Relaxed structures from a DFT study of SiCl4 adsorbed on bare Cu(110)

They can include metastable forms and reference structures, such as a clean host or a free molecule. Learned potentials proposed many of the starting structures, and made any amorphous part.

A slab (Cl4Cu72Si), relaxed in r2SCAN+rVV10 with the first 24 atoms held:
77
Lattice="10.07 0 0 0 10.6809 0 0 0 27" pbc="T T F"
Cu 1.259 1.78 5
Cu 3.776 1.78 5
Cu 6.294 1.78 5
Cu 8.811 1.78 5
Cu 1.259 5.34 5
Cu 3.776 5.34 5
Cu 6.294 5.34 5
Cu 8.811 5.34 5
Cu 1.259 8.901 5
Cu 3.776 8.901 5
Cu 6.294 8.901 5
Cu 8.811 8.901 5
Cu 0 0 6.259
Cu 2.518 0 6.259
Cu 5.035 0 6.259
Cu 7.553 0 6.259
Cu 0 3.56 6.259
Cu 2.518 3.56 6.259
Cu 5.035 3.56 6.259
Cu 7.553 3.56 6.259
Cu 0 7.121 6.259
Cu 2.518 7.121 6.259
Cu 5.035 7.121 6.259
Cu 7.553 7.121 6.259
Cu 1.258 1.779 7.507
Cu 3.776 1.781 7.509
Cu 6.294 1.781 7.509
Cu 8.812 1.78 7.507
Cu 1.258 5.341 7.507
Cu 3.776 5.339 7.509
Cu 6.294 5.339 7.509
Cu 8.812 5.34 7.507
Cu 1.257 8.901 7.501
Cu 3.777 8.901 7.507
Cu 6.294 8.901 7.51
Cu 8.813 8.901 7.503
Cu 0 0.002 8.776
Cu 2.518 0.002 8.755
Cu 5.036 0.004 8.756
Cu 7.552 0.003 8.754
Cu 0.001 3.56 8.756
Cu 2.516 3.56 8.757
Cu 5.035 3.56 8.759
Cu 7.554 3.56 8.757
Cu 0 7.118 8.776
Cu 2.518 7.119 8.755
Cu 5.036 7.116 8.756
Cu 7.552 7.118 8.754
Cu 1.261 8.9 10.047
Cu 8.806 8.901 10.048
Cu 1.259 1.781 10.064
Cu 3.779 1.787 10.064
Cu 6.293 1.788 10.063
Cu 8.81 1.781 10.065
Cu 1.259 5.34 10.064
Cu 3.779 5.333 10.064
Cu 6.293 5.332 10.063
Cu 8.81 5.339 10.063
Cu 3.785 8.901 10.052
Cu 6.289 8.901 10.062
Cu 2.533 0.002 11.181
Cu 5.037 0.005 11.197
Cu 7.536 0.001 11.182
Cu -0.001 3.56 11.195
Cu 2.516 3.56 11.201
Cu 5.035 3.56 11.208
Cu 7.555 3.56 11.203
Cu -0.001 7.124 11.218
Cu 2.533 7.119 11.182
Cu 5.037 7.115 11.196
Cu 7.536 7.12 11.18
Cu 0 10.676 11.219
Cl 9.87 7.21 13.826
Cl 9.883 10.536 13.838
Cl 2.668 8.859 14.031
Si 0.725 8.867 14.577
Cl 0.546 8.859 16.587

A slab (Cl4Cu72Si), relaxed in r2SCAN+rVV10 with the first 24 atoms held:
77
Lattice="10.07 0 0 0 10.6809 0 0 0 27" pbc="T T F"
Cu 1.259 1.78 5
Cu 3.776 1.78 5
Cu 6.294 1.78 5
Cu 8.811 1.78 5
Cu 1.259 5.34 5
Cu 3.776 5.34 5
Cu 6.294 5.34 5
Cu 8.811 5.34 5
Cu 1.259 8.901 5
Cu 3.776 8.901 5
Cu 6.294 8.901 5
Cu 8.811 8.901 5
Cu 0 0 6.259
Cu 2.518 0 6.259
Cu 5.035 0 6.259
Cu 7.553 0 6.259
Cu 0 3.56 6.259
Cu 2.518 3.56 6.259
Cu 5.035 3.56 6.259
Cu 7.553 3.56 6.259
Cu 0 7.121 6.259
Cu 2.518 7.121 6.259
Cu 5.035 7.121 6.259
Cu 7.553 7.121 6.259
Cu 1.258 1.78 7.509
Cu 3.777 1.779 7.507
Cu 6.295 1.78 7.509
Cu 8.812 1.779 7.507
Cu 1.258 5.341 7.505
Cu 3.777 5.34 7.509
Cu 6.295 5.341 7.505
Cu 8.812 5.345 7.502
Cu 1.258 8.901 7.506
Cu 3.777 8.902 7.511
Cu 6.295 8.901 7.506
Cu 8.812 8.898 7.507
Cu 2.517 0.003 8.757
Cu 5.036 0.003 8.757
Cu 2.519 3.555 8.755
Cu 5.035 3.555 8.755
Cu 7.555 3.56 8.757
Cu 10.068 3.56 8.757
Cu 0.003 7.123 8.777
Cu 2.517 7.122 8.752
Cu 5.036 7.122 8.752
Cu 7.55 7.123 8.778
Cu 0 10.679 8.756
Cu 7.554 10.679 8.756
Cu 1.26 1.778 10.065
Cu 3.777 1.778 10.064
Cu 6.294 1.778 10.065
Cu 8.812 1.777 10.062
Cu 1.265 5.336 10.051
Cu 3.777 5.329 10.058
Cu 6.289 5.336 10.052
Cu 8.812 5.347 10.052
Cu 1.263 8.907 10.059
Cu 3.777 8.915 10.061
Cu 6.29 8.907 10.06
Cu 8.812 8.898 10.065
Cu 0 0 11.197
Cu 2.517 0.003 11.204
Cu 5.037 0.003 11.204
Cu 7.554 0 11.197
Cu 0.005 3.56 11.187
Cu 2.519 3.557 11.199
Cu 5.035 3.557 11.199
Cu 7.549 3.56 11.188
Cu 0.018 7.12 11.215
Cu 2.538 7.122 11.175
Cu 5.016 7.122 11.175
Cu 7.536 7.12 11.217
Cl 0.398 7.003 13.82
Cl 7.17 7.036 13.81
Cl 8.79 4.149 14.095
Si 8.809 6.109 14.594
Cl 8.805 6.317 16.602

A slab (Cl4Cu72Si), relaxed in r2SCAN+rVV10 with the first 24 atoms held:
77
Lattice="10.07 0 0 0 10.6809 0 0 0 27" pbc="T T F"
Cu 1.259 1.78 5
Cu 3.776 1.78 5
Cu 6.294 1.78 5
Cu 8.811 1.78 5
Cu 1.259 5.34 5
Cu 3.776 5.34 5
Cu 6.294 5.34 5
Cu 8.811 5.34 5
Cu 1.259 8.901 5
Cu 3.776 8.901 5
Cu 6.294 8.901 5
Cu 8.811 8.901 5
Cu 0 0 6.259
Cu 2.518 0 6.259
Cu 5.035 0 6.259
Cu 7.553 0 6.259
Cu 0 3.56 6.259
Cu 2.518 3.56 6.259
Cu 5.035 3.56 6.259
Cu 7.553 3.56 6.259
Cu 0 7.121 6.259
Cu 2.518 7.121 6.259
Cu 5.035 7.121 6.259
Cu 7.553 7.121 6.259
Cu 1.26 1.78 7.506
Cu 3.776 1.777 7.507
Cu 6.293 1.78 7.505
Cu 8.812 1.781 7.511
Cu 1.26 5.34 7.509
Cu 3.777 5.339 7.506
Cu 6.293 5.34 7.509
Cu 8.812 5.34 7.506
Cu 1.26 8.901 7.505
Cu 3.777 8.905 7.502
Cu 6.293 8.901 7.505
Cu 8.812 8.9 7.51
Cu 0.001 0.001 8.753
Cu 2.515 0.002 8.777
Cu 5.038 0.002 8.777
Cu 7.552 0.001 8.752
Cu 0.001 3.563 8.757
Cu 2.518 3.559 8.756
Cu 5.035 3.559 8.756
Cu 7.552 3.564 8.757
Cu 0 7.115 8.755
Cu 2.52 7.12 8.756
Cu 5.033 7.12 8.757
Cu 7.553 7.115 8.755
Cu 1.255 1.786 10.059
Cu 3.776 1.778 10.064
Cu 6.299 1.787 10.059
Cu 8.812 1.794 10.061
Cu 1.258 5.338 10.065
Cu 3.777 5.338 10.062
Cu 6.295 5.338 10.065
Cu 8.812 5.338 10.065
Cu 1.253 8.896 10.052
Cu 3.777 8.906 10.053
Cu 6.3 8.896 10.052
Cu 8.812 8.889 10.059
Cu 2.501 -0.001 11.216
Cu 5.053 0 11.215
Cu 7.573 0.001 11.175
Cu 10.051 0.001 11.175
Cu 0.001 3.563 11.204
Cu 2.519 3.56 11.197
Cu 5.035 3.56 11.196
Cu 7.552 3.563 11.204
Cu 0 7.117 11.2
Cu 2.514 7.119 11.187
Cu 5.039 7.12 11.189
Cu 7.554 7.117 11.2
Cl 2.133 10.574 13.813
Cl 5.431 10.614 13.807
Cl 3.819 7.725 14.115
Si 3.795 9.689 14.597
Cl 3.796 9.915 16.603

A slab (Cl4Cu72Si), relaxed in r2SCAN+rVV10 with the first 24 atoms held:
77
Lattice="10.07 0 0 0 10.6809 0 0 0 27" pbc="T T F"
Cu 1.259 1.78 5
Cu 3.776 1.78 5
Cu 6.294 1.78 5
Cu 8.811 1.78 5
Cu 1.259 5.34 5
Cu 3.776 5.34 5
Cu 6.294 5.34 5
Cu 8.811 5.34 5
Cu 1.259 8.901 5
Cu 3.776 8.901 5
Cu 6.294 8.901 5
Cu 8.811 8.901 5
Cu 0 0 6.259
Cu 2.518 0 6.259
Cu 5.035 0 6.259
Cu 7.553 0 6.259
Cu 0 3.56 6.259
Cu 2.518 3.56 6.259
Cu 5.035 3.56 6.259
Cu 7.553 3.56 6.259
Cu 0 7.121 6.259
Cu 2.518 7.121 6.259
Cu 5.035 7.121 6.259
Cu 7.553 7.121 6.259
Cu 1.265 1.781 7.496
Cu 3.773 1.782 7.506
Cu 6.293 1.78 7.508
Cu 8.81 1.781 7.496
Cu 1.26 5.341 7.498
Cu 3.773 5.344 7.498
Cu 6.295 5.34 7.494
Cu 8.814 5.34 7.488
Cu 1.26 8.9 7.492
Cu 3.776 8.894 7.502
Cu 6.292 8.899 7.499
Cu 8.811 8.906 7.497
Cu 0.002 10.679 8.749
Cu 7.549 10.671 8.747
Cu 2.518 -0.001 8.752
Cu 5.036 0.008 8.753
Cu 0.002 3.553 8.763
Cu 2.519 3.555 8.795
Cu 5.032 3.559 8.751
Cu 7.548 3.55 8.774
Cu 0.001 7.133 8.754
Cu 2.51 7.125 8.803
Cu 5.039 7.126 8.787
Cu 7.556 7.13 8.752
Cu 1.257 1.777 10.042
Cu 8.796 1.756 10.028
Cu 1.266 5.34 10.017
Cu 3.777 5.349 10.019
Cu 8.798 5.339 9.974
Cu 6.287 5.356 10.034
Cu 1.255 8.891 10.047
Cu 3.779 8.912 10.018
Cu 6.296 8.898 10.045
Cu 3.768 1.788 10.065
Cu 6.3 1.784 10.067
Cu 8.829 8.889 10.059
Cu 0.001 0 11.183
Cu 2.513 0.002 11.182
Cu 5.036 0.009 11.184
Cu 10.038 3.523 11.175
Cu 5.036 3.567 11.167
Cu 7.538 3.581 11.226
Cu 0.009 7.066 11.228
Cu 7.576 7.117 11.176
Cu 7.554 10.667 11.184
Cu 2.509 3.568 11.26
Cu 2.503 7.138 11.308
Cu 5.066 7.121 11.268
Si 0.336 5.731 13.023
Cl 3.843 7.451 13.104
Cl 8.877 4.092 13.289
Cl 2.026 4.387 13.416
Cl 0.18 6.645 14.865

A slab (Cl4Cu72Si), relaxed in rev-vdW-DF2 with the first 24 atoms held:
77
Lattice="10.204 0 0 0 10.8229 0 0 0 27.3591" pbc="T T F"
Cu 1.276 1.804 5.066
Cu 3.826 1.804 5.066
Cu 6.378 1.804 5.066
Cu 8.928 1.804 5.066
Cu 1.276 5.411 5.066
Cu 3.826 5.411 5.066
Cu 6.378 5.411 5.066
Cu 8.928 5.411 5.066
Cu 1.276 9.019 5.066
Cu 3.826 9.019 5.066
Cu 6.378 9.019 5.066
Cu 8.928 9.019 5.066
Cu 0 0 6.342
Cu 2.551 0 6.342
Cu 5.102 0 6.342
Cu 7.653 0 6.342
Cu 0 3.607 6.342
Cu 2.551 3.607 6.342
Cu 5.102 3.607 6.342
Cu 7.653 3.607 6.342
Cu 0 7.216 6.342
Cu 2.551 7.216 6.342
Cu 5.102 7.216 6.342
Cu 7.653 7.216 6.342
Cu 1.275 1.804 7.609
Cu 3.827 1.805 7.611
Cu 6.378 1.805 7.611
Cu 8.929 1.804 7.609
Cu 1.275 5.412 7.609
Cu 3.827 5.411 7.61
Cu 6.378 5.411 7.61
Cu 8.929 5.412 7.609
Cu 1.274 9.019 7.604
Cu 3.827 9.019 7.61
Cu 6.377 9.019 7.612
Cu 8.93 9.019 7.606
Cu 0 0.002 8.885
Cu 2.552 0.001 8.869
Cu 5.102 0.003 8.871
Cu 7.653 0.002 8.868
Cu 0 3.608 8.871
Cu 2.55 3.608 8.872
Cu 5.102 3.608 8.873
Cu 7.654 3.608 8.872
Cu 0 7.214 8.884
Cu 2.552 7.214 8.868
Cu 5.102 7.212 8.871
Cu 7.653 7.214 8.868
Cu 1.276 1.806 10.195
Cu 3.829 1.81 10.195
Cu 6.376 1.811 10.195
Cu 8.927 1.806 10.196
Cu 1.275 5.41 10.195
Cu 3.829 5.405 10.195
Cu 6.376 5.405 10.195
Cu 8.927 5.41 10.196
Cu 1.278 9.019 10.185
Cu 3.833 9.019 10.189
Cu 6.373 9.019 10.195
Cu 8.925 9.019 10.185
Cu 2.563 0.004 11.331
Cu 5.103 0.005 11.347
Cu 7.639 0.001 11.333
Cu -0.001 3.608 11.347
Cu 2.563 7.211 11.331
Cu 5.103 7.211 11.348
Cu 7.64 7.215 11.334
Cu 2.55 3.608 11.351
Cu 5.102 3.608 11.356
Cu 7.654 3.608 11.353
Cu 0 7.218 11.356
Cu -0.001 10.822 11.357
Cl 10.011 7.375 14.135
Cl 10.001 10.715 14.12
Cl 2.682 9.057 14.31
Si 0.729 9.051 14.875
Cl 0.572 9.061 16.902

A slab (Cl4Cu72Si), relaxed in vdW-DF2 with the first 24 atoms held:
77
Lattice="10.6168 0 0 0 11.2608 0 0 0 28.4661" pbc="T T F"
Cu 1.327 1.877 5.271
Cu 3.981 1.877 5.271
Cu 6.636 1.877 5.271
Cu 9.289 1.877 5.271
Cu 1.327 5.63 5.271
Cu 3.981 5.63 5.271
Cu 6.636 5.63 5.271
Cu 9.289 5.63 5.271
Cu 1.327 9.384 5.271
Cu 3.981 9.384 5.271
Cu 6.636 9.384 5.271
Cu 9.289 9.384 5.271
Cu 0 0 6.599
Cu 2.655 0 6.599
Cu 5.308 0 6.599
Cu 7.963 0 6.599
Cu 0 3.753 6.599
Cu 2.655 3.753 6.599
Cu 5.308 3.753 6.599
Cu 7.963 3.753 6.599
Cu 0 7.508 6.599
Cu 2.655 7.508 6.599
Cu 5.308 7.508 6.599
Cu 7.963 7.508 6.599
Cu 1.328 1.877 7.924
Cu 3.983 1.877 7.926
Cu 6.637 1.877 7.926
Cu 9.291 1.877 7.925
Cu 1.328 5.629 7.923
Cu 3.983 5.63 7.925
Cu 6.637 5.63 7.926
Cu 9.291 5.63 7.925
Cu 1.328 9.384 7.921
Cu 3.983 9.384 7.924
Cu 6.637 9.384 7.927
Cu 9.291 9.384 7.924
Cu 0.002 0.001 9.224
Cu 2.657 0.001 9.219
Cu 5.311 0.001 9.222
Cu 7.965 0 9.221
Cu 0.002 3.753 9.222
Cu 2.656 3.753 9.222
Cu 5.311 3.753 9.223
Cu 7.965 3.753 9.223
Cu 0.002 7.506 9.223
Cu 2.657 7.506 9.217
Cu 5.311 7.505 9.221
Cu 7.964 7.506 9.221
Cu 1.33 1.88 10.627
Cu 3.987 1.882 10.627
Cu 6.638 1.881 10.628
Cu 9.291 1.879 10.629
Cu 1.331 5.626 10.625
Cu 3.988 5.624 10.626
Cu 6.639 5.626 10.628
Cu 9.291 5.627 10.628
Cu 1.332 9.383 10.619
Cu 3.989 9.384 10.621
Cu 6.637 9.383 10.629
Cu 9.291 9.383 10.624
Cu 0.003 0.002 11.78
Cu 2.665 0.005 11.775
Cu 5.313 0.003 11.788
Cu 7.959 0.001 11.783
Cu 0.003 3.753 11.791
Cu 2.658 3.753 11.792
Cu 5.313 3.753 11.794
Cu 7.967 3.753 11.794
Cu 0.004 7.503 11.779
Cu 2.667 7.501 11.772
Cu 5.313 7.504 11.788
Cu 7.96 7.506 11.784
Cl 0.02 7.593 15.045
Cl 2.833 9.439 14.974
Cl 10.444 10.951 15.032
Si 0.912 9.332 15.71
Cl 0.95 9.342 17.765

A slab (Cl4Cu72Si), relaxed in rev-vdW-DF2 with the first 24 atoms held:
77
Lattice="10.204 0 0 0 10.8229 0 0 0 27.3591" pbc="T T F"
Cu 1.276 1.804 5.066
Cu 3.826 1.804 5.066
Cu 6.378 1.804 5.066
Cu 8.928 1.804 5.066
Cu 1.276 5.411 5.066
Cu 3.826 5.411 5.066
Cu 6.378 5.411 5.066
Cu 8.928 5.411 5.066
Cu 1.276 9.019 5.066
Cu 3.826 9.019 5.066
Cu 6.378 9.019 5.066
Cu 8.928 9.019 5.066
Cu 0 0 6.342
Cu 2.551 0 6.342
Cu 5.102 0 6.342
Cu 7.653 0 6.342
Cu 0 3.607 6.342
Cu 2.551 3.607 6.342
Cu 5.102 3.607 6.342
Cu 7.653 3.607 6.342
Cu 0 7.216 6.342
Cu 2.551 7.216 6.342
Cu 5.102 7.216 6.342
Cu 7.653 7.216 6.342
Cu 1.273 1.802 7.604
Cu 3.829 1.803 7.6
Cu 6.377 1.797 7.597
Cu 8.928 1.799 7.601
Cu 1.276 5.41 7.606
Cu 3.831 5.407 7.594
Cu 6.376 5.412 7.59
Cu 8.924 5.414 7.6
Cu 1.276 9.02 7.607
Cu 3.826 9.027 7.588
Cu 6.38 9.026 7.593
Cu 8.924 9.02 7.6
Cu 2.549 0.011 8.863
Cu 5.1 0.005 8.908
Cu 7.657 0.002 8.909
Cu -0.001 3.602 8.862
Cu 2.547 3.593 8.859
Cu 5.101 3.6 8.908
Cu 7.655 3.599 8.861
Cu 2.558 7.218 8.87
Cu 5.097 7.222 8.866
Cu 7.653 7.219 8.914
Cu 10.202 7.218 8.863
Cu 10.202 10.819 8.866
Cu 3.805 5.394 10.137
Cu 6.386 5.412 10.134
Cu 6.379 9.009 10.147
Cu 1.273 1.799 10.18
Cu 3.836 1.8 10.195
Cu 6.376 1.806 10.162
Cu 8.93 1.784 10.186
Cu 1.273 5.409 10.181
Cu 8.94 5.415 10.165
Cu 1.278 9.019 10.176
Cu 3.822 9.039 10.157
Cu 8.924 9.022 10.185
Cu 2.542 0.001 11.329
Cu 0 3.601 11.332
Cu 2.536 3.599 11.319
Cu 7.678 3.606 11.304
Cu 0.02 7.221 11.321
Cu 2.548 7.214 11.338
Cu 5.052 7.212 11.318
Cu 0.012 10.815 11.333
Cu 5.113 3.627 11.397
Cu 7.67 7.201 11.412
Cu 5.079 10.808 11.427
Cu 7.675 10.815 11.432
Cl 6.37 10.79 13.277
Si 5.442 6.497 13.403
Cl 5.328 4.316 13.677
Cl 7.567 6.798 13.801
Cl 4.552 7.169 15.151

A slab (Cl4Cu72Si), relaxed in vdW-DF2 with the first 24 atoms held:
77
Lattice="10.6168 0 0 0 11.2608 0 0 0 28.4661" pbc="T T F"
Cu 1.327 1.877 5.271
Cu 3.981 1.877 5.271
Cu 6.636 1.877 5.271
Cu 9.289 1.877 5.271
Cu 1.327 5.63 5.271
Cu 3.981 5.63 5.271
Cu 6.636 5.63 5.271
Cu 9.289 5.63 5.271
Cu 1.327 9.384 5.271
Cu 3.981 9.384 5.271
Cu 6.636 9.384 5.271
Cu 9.289 9.384 5.271
Cu 0 0 6.599
Cu 2.655 0 6.599
Cu 5.308 0 6.599
Cu 7.963 0 6.599
Cu 0 3.753 6.599
Cu 2.655 3.753 6.599
Cu 5.308 3.753 6.599
Cu 7.963 3.753 6.599
Cu 0 7.508 6.599
Cu 2.655 7.508 6.599
Cu 5.308 7.508 6.599
Cu 7.963 7.508 6.599
Cu 1.324 1.874 7.915
Cu 3.987 1.874 7.914
Cu 6.633 1.866 7.91
Cu 9.288 1.867 7.913
Cu 1.328 5.628 7.918
Cu 3.987 5.627 7.9
Cu 6.632 5.635 7.896
Cu 9.285 5.633 7.909
Cu 1.328 9.388 7.918
Cu 3.984 9.393 7.9
Cu 6.636 9.393 7.903
Cu 9.283 9.389 7.911
Cu 2.655 0.015 9.212
Cu 10.613 -0.001 9.213
Cu 2.651 3.735 9.205
Cu 7.965 3.743 9.202
Cu 10.614 3.744 9.208
Cu 2.662 7.512 9.209
Cu 5.299 7.513 9.247
Cu 10.614 7.511 9.206
Cu 5.307 0.006 9.281
Cu 7.96 0.003 9.281
Cu 5.306 3.746 9.265
Cu 7.964 7.512 9.264
Cu 3.954 5.613 10.545
Cu 6.648 5.638 10.542
Cu 9.286 1.847 10.618
Cu 1.324 1.873 10.604
Cu 3.997 1.876 10.636
Cu 6.629 1.885 10.586
Cu 1.32 5.621 10.604
Cu 9.307 5.634 10.584
Cu 1.329 9.391 10.592
Cu 3.98 9.399 10.587
Cu 6.631 9.359 10.563
Cu 9.284 9.394 10.61
Cu 7.992 3.754 11.729
Cu 2.639 0.001 11.766
Cu 2.633 3.746 11.751
Cu 10.612 3.742 11.769
Cu 5.321 3.787 11.841
Cu 0.029 7.518 11.751
Cu 2.628 7.507 11.753
Cu 5.232 7.496 11.811
Cu 8.016 7.499 11.83
Cu 0.019 11.252 11.773
Cu 5.256 11.242 11.89
Cu 8.008 11.245 11.895
Cl 6.623 11.197 13.776
Si 5.608 6.837 13.987
Cl 5.447 4.622 14.262
Cl 7.775 7.125 14.356
Cl 4.706 7.565 15.735
